Relaxed surfaces of YO (R-3m)

Miller indices refer to the conventional cell with roughly a = 3.6 Å, c = 19.5 Å. A slab's termination, or an adsorbate's site, needn't be the most stable one. Unless it was free, the lattice is the bulk crystal's, which may come from another functional.

A (01-12) slab (6 O and 6 Y atoms), relaxed in RPBE:
12
Lattice="3.6446 0 0 0 6.8447 0 0 0 22.6645" pbc="T T F"
O 0 2.795 7.813
Y 0 4.927 8.248
Y 1.822 1.62 8.446
O 0 0.157 8.999
O 1.822 1.825 10.663
Y 0 0.511 11.332
Y 1.822 3.934 11.332
O 1.822 6.042 12.002
O 0 0.865 13.665
Y 1.822 6.247 14.218
Y 0 2.94 14.417
O 0 5.072 14.851

A (01-12) slab with H added as an adsorbate (1 H, 12 O and 12 Y atoms), relaxed in RPBE with the first 14 atoms held:
25
Lattice="-7.2893 0 0 -3.6446 -6.8447 0 0 0 22.6645" pbc="T T F"
O -7.289 -4.049 6.563
O -3.645 -4.049 6.563
Y -7.289 -1.918 6.998
Y -3.645 -1.918 6.998
Y -9.112 -5.225 7.196
Y -5.467 -5.225 7.196
O -7.289 -6.687 7.749
O -3.645 -6.687 7.749
O -9.112 -5.019 9.413
O -5.467 -5.019 9.413
Y -7.289 -6.333 10.082
Y -3.645 -6.333 10.082
Y -5.467 -2.911 10.082
Y -1.822 -2.911 10.082
O -5.467 -0.803 10.731
O -1.822 -0.808 10.794
O -7.315 -5.981 12.388
O -3.619 -5.981 12.388
Y -5.467 -0.597 12.931
Y -1.822 -0.506 13.017
Y -7.216 -3.916 13.216
Y -3.717 -3.916 13.216
O -7.296 -1.774 13.598
O -3.638 -1.774 13.598
H -5.467 -4.972 14.307

A (01-12) slab with OH added as an adsorbate (1 H, 13 O and 12 Y atoms), relaxed in RPBE with the first 14 atoms held:
26
Lattice="-7.2893 0 0 -3.6446 -6.8447 0 0 0 22.6645" pbc="T T F"
O -7.289 -4.049 6.563
O -3.645 -4.049 6.563
Y -7.289 -1.918 6.998
Y -3.645 -1.918 6.998
Y -9.112 -5.225 7.196
Y -5.467 -5.225 7.196
O -7.289 -6.687 7.749
O -3.645 -6.687 7.749
O -9.112 -5.019 9.413
O -5.467 -5.019 9.413
Y -7.289 -6.333 10.082
Y -3.645 -6.333 10.082
Y -5.467 -2.911 10.082
Y -1.822 -2.911 10.082
O -1.823 -0.808 10.734
O -5.467 -0.81 10.797
O -7.262 -5.977 12.374
O -3.673 -5.976 12.374
Y -1.823 -0.583 12.934
Y -5.467 -0.499 13.02
Y -7.338 -3.927 13.267
Y -3.594 -3.924 13.265
O -7.28 -1.774 13.601
O -3.654 -1.772 13.606
O -9.112 -4.959 14.465
H -9.112 -4.975 15.438

A (01-12) slab with O added as an adsorbate (13 O and 12 Y atoms), relaxed in RPBE with the first 14 atoms held:
25
Lattice="-7.2893 0 0 -3.6446 -6.8447 0 0 0 22.6645" pbc="T T F"
O -7.289 -4.049 6.563
O -3.645 -4.049 6.563
Y -7.289 -1.918 6.998
Y -3.645 -1.918 6.998
Y -9.112 -5.225 7.196
Y -5.467 -5.225 7.196
O -7.289 -6.687 7.749
O -3.645 -6.687 7.749
O -9.112 -5.019 9.413
O -5.467 -5.019 9.413
Y -7.289 -6.333 10.082
Y -3.645 -6.333 10.082
Y -5.467 -2.911 10.082
Y -1.822 -2.911 10.082
O -5.467 -0.828 10.688
O -1.822 -0.798 10.802
O -7.421 -5.939 12.315
O -3.513 -5.939 12.315
Y -5.467 -0.613 12.906
Y -1.822 -0.335 13.096
Y -7.175 -3.982 13.372
Y -3.759 -3.982 13.372
O -7.324 -1.769 13.537
O -3.61 -1.769 13.537
O -5.467 -5.01 14.177

A (01-12) slab with O added as an adsorbate (13 O and 12 Y atoms), relaxed in RPBE with the first 14 atoms held:
25
Lattice="-7.2893 0 0 -3.6446 -6.8447 0 0 0 22.6645" pbc="T T F"
O -7.289 -4.049 6.563
O -3.645 -4.049 6.563
Y -7.289 -1.918 6.998
Y -3.645 -1.918 6.998
Y -9.112 -5.225 7.196
Y -5.467 -5.225 7.196
O -7.289 -6.687 7.749
O -3.645 -6.687 7.749
O -9.112 -5.019 9.413
O -5.467 -5.019 9.413
Y -7.289 -6.333 10.082
Y -3.645 -6.333 10.082
Y -5.467 -2.911 10.082
Y -1.822 -2.911 10.082
O -5.465 -0.783 10.784
O -1.824 -0.783 10.784
O -7.289 -3.493 11.094
O -3.645 -5.991 12.459
O -7.289 -6.046 12.563
Y -5.459 -0.592 12.999
Y -1.831 -0.592 12.999
Y -7.289 -3.886 13.167
Y -3.645 -3.905 13.168
O -7.289 -1.756 13.687
O -3.645 -1.812 13.651

A (01-12) slab with Cl added as an adsorbate (1 Cl, 12 O and 12 Y atoms), relaxed in RPBE with the first 14 atoms held:
25
Lattice="-7.2893 0 0 -3.6446 -6.8447 0 0 0 22.6645" pbc="T T F"
O -7.289 -4.049 6.563
O -3.645 -4.049 6.563
Y -7.289 -1.918 6.998
Y -3.645 -1.918 6.998
Y -9.112 -5.225 7.196
Y -5.467 -5.225 7.196
O -7.289 -6.687 7.749
O -3.645 -6.687 7.749
O -9.112 -5.019 9.413
O -5.467 -5.019 9.413
Y -7.289 -6.333 10.082
Y -3.645 -6.333 10.082
Y -5.467 -2.911 10.082
Y -1.822 -2.911 10.082
O -1.822 -0.804 10.733
O -5.467 -0.809 10.78
O -7.27 -5.973 12.387
O -3.664 -5.973 12.387
Y -1.822 -0.589 12.93
Y -5.467 -0.549 13.018
Y -7.321 -3.903 13.218
Y -3.612 -3.903 13.218
O -7.294 -1.775 13.576
O -3.64 -1.775 13.576
Cl -9.112 -5.147 15.068

A (01-12) slab with Cl added as an adsorbate (1 Cl, 12 O and 12 Y atoms), relaxed in RPBE with the first 14 atoms held:
25
Lattice="-7.2893 0 0 -3.6446 -6.8447 0 0 0 22.6645" pbc="T T F"
O -7.289 -4.049 6.563
O -3.645 -4.049 6.563
Y -7.289 -1.918 6.998
Y -3.645 -1.918 6.998
Y -9.112 -5.225 7.196
Y -5.467 -5.225 7.196
O -7.289 -6.687 7.749
O -3.645 -6.687 7.749
O -9.112 -5.019 9.413
O -5.467 -5.019 9.413
Y -7.289 -6.333 10.082
Y -3.645 -6.333 10.082
Y -5.467 -2.911 10.082
Y -1.822 -2.911 10.082
O -5.494 -0.807 10.774
O -1.795 -0.807 10.774
O -7.289 -5.943 12.295
O -3.645 -5.955 12.475
Y -5.456 -0.552 12.994
Y -1.833 -0.552 12.994
Y -3.645 -3.851 13.092
Y -7.289 -3.921 13.288
O -3.645 -1.758 13.519
O -7.289 -1.764 13.562
Cl -7.289 -5.504 15.403

A (01-12) slab with N added as an adsorbate (1 N, 12 O and 12 Y atoms), relaxed in RPBE with the first 14 atoms held:
25
Lattice="-7.2893 0 0 -3.6446 -6.8447 0 0 0 22.6645" pbc="T T F"
O -7.289 -4.049 6.563
O -3.645 -4.049 6.563
Y -7.289 -1.918 6.998
Y -3.645 -1.918 6.998
Y -9.112 -5.225 7.196
Y -5.467 -5.225 7.196
O -7.289 -6.687 7.749
O -3.645 -6.687 7.749
O -9.112 -5.019 9.413
O -5.467 -5.019 9.413
Y -7.289 -6.333 10.082
Y -3.645 -6.333 10.082
Y -5.467 -2.911 10.082
Y -1.822 -2.911 10.082
O -5.467 -0.844 10.66
O -1.822 -0.795 10.764
O -7.487 -5.893 12.278
O -3.446 -5.893 12.278
Y -5.467 -0.64 12.899
Y -1.822 -0.27 13.15
Y -7.156 -4.019 13.438
Y -3.778 -4.018 13.438
O -7.318 -1.762 13.5
O -3.615 -1.762 13.5
N -5.467 -5.03 14.218

A (01-12) slab with N added as an adsorbate (1 N, 12 O and 12 Y atoms), relaxed in RPBE with the first 14 atoms held:
25
Lattice="-7.2893 0 0 -3.6446 -6.8447 0 0 0 22.6645" pbc="T T F"
O -7.289 -4.049 6.563
O -3.645 -4.049 6.563
Y -7.289 -1.918 6.998
Y -3.645 -1.918 6.998
Y -9.112 -5.225 7.196
Y -5.467 -5.225 7.196
O -7.289 -6.687 7.749
O -3.645 -6.687 7.749
O -9.112 -5.019 9.413
O -5.467 -5.019 9.413
Y -7.289 -6.333 10.082
Y -3.645 -6.333 10.082
Y -5.467 -2.911 10.082
Y -1.822 -2.911 10.082
O -5.468 -0.737 10.838
O -1.821 -0.737 10.838
O -3.645 -3.537 11.159
O -7.289 -3.42 11.177
O -7.289 -6.042 12.56
Y -7.289 -4.027 13.132
Y -5.4 -0.556 13.058
Y -1.889 -0.556 13.058
N -3.645 -6.191 13.177
Y -3.645 -3.894 13.28
O -3.645 -1.744 13.843

A (01-12) slab with N added as an adsorbate (1 N, 12 O and 12 Y atoms), relaxed in RPBE with the first 14 atoms held:
25
Lattice="-7.2893 0 0 -3.6446 -6.8447 0 0 0 22.6645" pbc="T T F"
O -7.289 -4.049 6.563
O -3.645 -4.049 6.563
Y -7.289 -1.918 6.998
Y -3.645 -1.918 6.998
Y -9.112 -5.225 7.196
Y -5.467 -5.225 7.196
O -7.289 -6.687 7.749
O -3.645 -6.687 7.749
O -9.112 -5.019 9.413
O -5.467 -5.019 9.413
Y -7.289 -6.333 10.082
Y -3.645 -6.333 10.082
Y -5.467 -2.911 10.082
Y -1.822 -2.911 10.082
O -1.822 -0.755 10.628
O -5.467 -0.817 10.764
N -1.822 -3.2 12.219
O -7.234 -6.004 12.44
O -3.701 -6.004 12.44
Y -1.822 -0.922 12.898
Y -5.467 -0.598 13.033
Y -7.375 -3.913 13.234
Y -3.559 -3.913 13.234
O -7.172 -1.777 13.778
O -3.762 -1.778 13.778

A (01-12) slab (12 O and 12 Y atoms), relaxed in RPBE with the first 14 atoms held:
24
Lattice="-7.2893 0 0 -3.6446 -6.8447 0 0 0 22.6645" pbc="T T F"
O -7.289 -4.049 6.563
O -3.645 -4.049 6.563
Y -7.289 -1.918 6.998
Y -3.645 -1.918 6.998
Y -9.112 -5.225 7.196
Y -5.467 -5.225 7.196
O -7.289 -6.687 7.749
O -3.645 -6.687 7.749
O -9.112 -5.019 9.413
O -5.467 -5.019 9.413
Y -7.289 -6.333 10.082
Y -3.645 -6.333 10.082
Y -5.467 -2.911 10.082
Y -1.822 -2.911 10.082
O -5.467 -0.802 10.746
O -1.822 -0.805 10.752
O -7.292 -5.975 12.415
O -3.642 -5.975 12.415
Y -5.467 -0.594 12.964
Y -1.822 -0.592 12.972
Y -7.285 -3.904 13.174
Y -3.649 -3.904 13.174
O -7.29 -1.77 13.599
O -3.643 -1.77 13.599

A (10-14) slab (10 O and 10 Y atoms), relaxed in r2SCAN:
20
Lattice="3.5955 0 0 0 7.6743 0 0 0 28.1458" pbc="T T F"
Y 0 7.315 8.68
Y 0 3.613 9.08
O 0 1.441 9.873
O 0 5.691 10.009
O 1.798 3.555 10.238
Y 1.798 1.493 11.245
Y 1.798 5.429 11.524
O 1.798 7.463 12.595
O 0 5.222 12.903
Y 0 3.369 14.073
Y 0 7.206 14.073
O 0 1.517 15.243
O 1.798 6.949 15.551
Y 1.798 1.31 16.622
Y 1.798 5.245 16.901
O 1.798 3.183 17.908
O 0 1.047 18.137
O 0 5.297 18.272
Y 0 3.126 19.066
Y 0 7.098 19.466

A (10-14) slab with Y2 beyond the crystal's formula (18 O and 20 Y atoms), relaxed in r2SCAN:
38
Lattice="3.5955 0 0 0 15.3487 0 0 0 28.1458" pbc="T T F"
Y 0 7.356 8.722
Y 0 14.975 8.706
Y 0 3.702 9.074
Y 0 11.268 9.055
O 0 1.506 9.802
O 0 13.342 10.03
O 0 5.764 10.053
O 1.798 3.623 10.239
O 1.798 11.175 10.256
Y 1.798 1.525 11.186
Y 1.798 9.199 11.357
Y 1.798 5.488 11.545
Y 1.798 13.128 11.494
O 1.798 15.159 12.53
O 1.798 7.487 12.7
O 0 5.227 12.919
O 0 12.892 12.903
Y 0 14.915 14.014
Y 0 3.369 14.073
Y 0 7.171 14.132
Y 0 11.043 14.073
O 0 1.512 15.227
O 0 9.195 15.242
O 1.798 14.6 15.446
O 1.798 6.928 15.616
Y 1.798 1.25 16.601
Y 1.798 8.959 16.652
Y 1.798 12.888 16.788
Y 1.798 5.213 16.959
O 1.798 3.115 17.907
O 1.798 10.912 17.889
O 0 0.975 18.092
O 0 8.745 18.116
O 0 5.232 18.343
Y 0 3.036 19.072
Y 0 10.819 19.091
Y 0 7.112 19.439
Y 0 14.731 19.424

A (10-14) slab with Y2 beyond the crystal's formula (18 O and 20 Y atoms), relaxed in r2SCAN:
38
Lattice="3.5955 0 0 0 15.3487 0 0 0 28.3941" pbc="T T F"
Y 0 11.419 7.515
Y 0 7.944 7.756
O 1.798 7.615 8.931
O 0 9.837 8.865
Y 1.798 13.391 10.09
Y 1.798 5.793 10.259
Y 1.798 9.631 10.331
Y 1.798 2.093 10.552
O 1.798 15.245 11.298
O 1.798 11.705 11.367
O 1.798 4.088 11.602
O 0 1.991 11.688
O 0 9.449 11.7
Y 0 15.278 12.664
Y 0 11.428 12.834
Y 0 7.593 12.856
Y 0 3.804 13.061
O 0 13.457 13.87
O 0 5.831 14.148
O 1.798 11.202 14.246
O 1.798 3.576 14.524
Y 1.798 13.229 15.333
Y 1.798 9.441 15.538
Y 1.798 5.606 15.56
Y 1.798 1.755 15.73
O 1.798 7.585 16.695
O 1.798 15.042 16.706
O 0 12.945 16.792
O 0 5.328 17.027
O 0 1.789 17.096
Y 0 14.94 17.842
Y 0 7.403 18.063
Y 0 11.241 18.135
Y 0 3.642 18.304
O 1.798 7.196 19.53
O 0 9.418 19.463
Y 1.798 9.089 20.639
Y 1.798 5.614 20.879

A (10-14) slab with Y2 beyond the crystal's formula (10 O and 12 Y atoms), relaxed in r2SCAN:
22
Lattice="3.5955 0 0 0 7.6743 0 0 0 28.3941" pbc="T T F"
Y 0 3.959 7.529
Y 0 0.341 7.849
O 0 2.384 8.887
O 1.798 0.194 9.065
Y 1.798 5.852 10.107
Y 1.798 2.135 10.338
O 1.798 4.134 11.442
O 0 1.843 11.73
Y 0 3.843 12.896
Y 0 7.648 12.87
O 0 5.82 14.076
O 1.798 3.539 14.318
Y 1.798 1.711 15.524
Y 1.798 5.516 15.498
O 1.798 7.516 16.664
O 0 5.225 16.952
Y 0 7.224 18.056
Y 0 3.507 18.287
O 0 1.491 19.33
O 1.798 6.975 19.508
Y 1.798 1.343 20.545
Y 1.798 5.4 20.865

A (10-14) slab with Y4 beyond the crystal's formula (16 O and 20 Y atoms), relaxed in r2SCAN:
36
Lattice="3.5955 0 0 0 15.3487 0 0 0 28.3941" pbc="T T F"
Y 0 11.41 7.508
Y 0 7.967 7.758
O 1.798 7.643 8.947
O 0 9.856 8.888
Y 1.798 13.408 10.061
Y 1.798 5.801 10.234
Y 1.798 9.638 10.347
Y 1.798 2.1 10.508
O 1.798 11.736 11.34
O 1.798 4.078 11.558
O 0 1.925 11.721
O 0 9.473 11.725
Y 0 11.479 12.822
Y 0 15.285 12.761
Y 0 7.602 12.869
Y 0 3.863 13.001
O 0 13.475 13.963
O 0 5.831 14.166
O 1.798 11.202 14.228
O 1.798 3.558 14.431
Y 1.798 13.17 15.393
Y 1.798 9.431 15.525
Y 1.798 1.749 15.633
Y 1.798 5.554 15.572
O 1.798 7.561 16.669
O 1.798 15.108 16.673
O 0 12.956 16.836
O 0 5.297 17.054
Y 0 14.933 17.886
Y 0 7.395 18.047
Y 0 11.233 18.16
Y 0 3.625 18.333
O 0 9.391 19.447
O 1.798 7.177 19.506
Y 1.798 9.066 20.636
Y 1.798 5.623 20.886
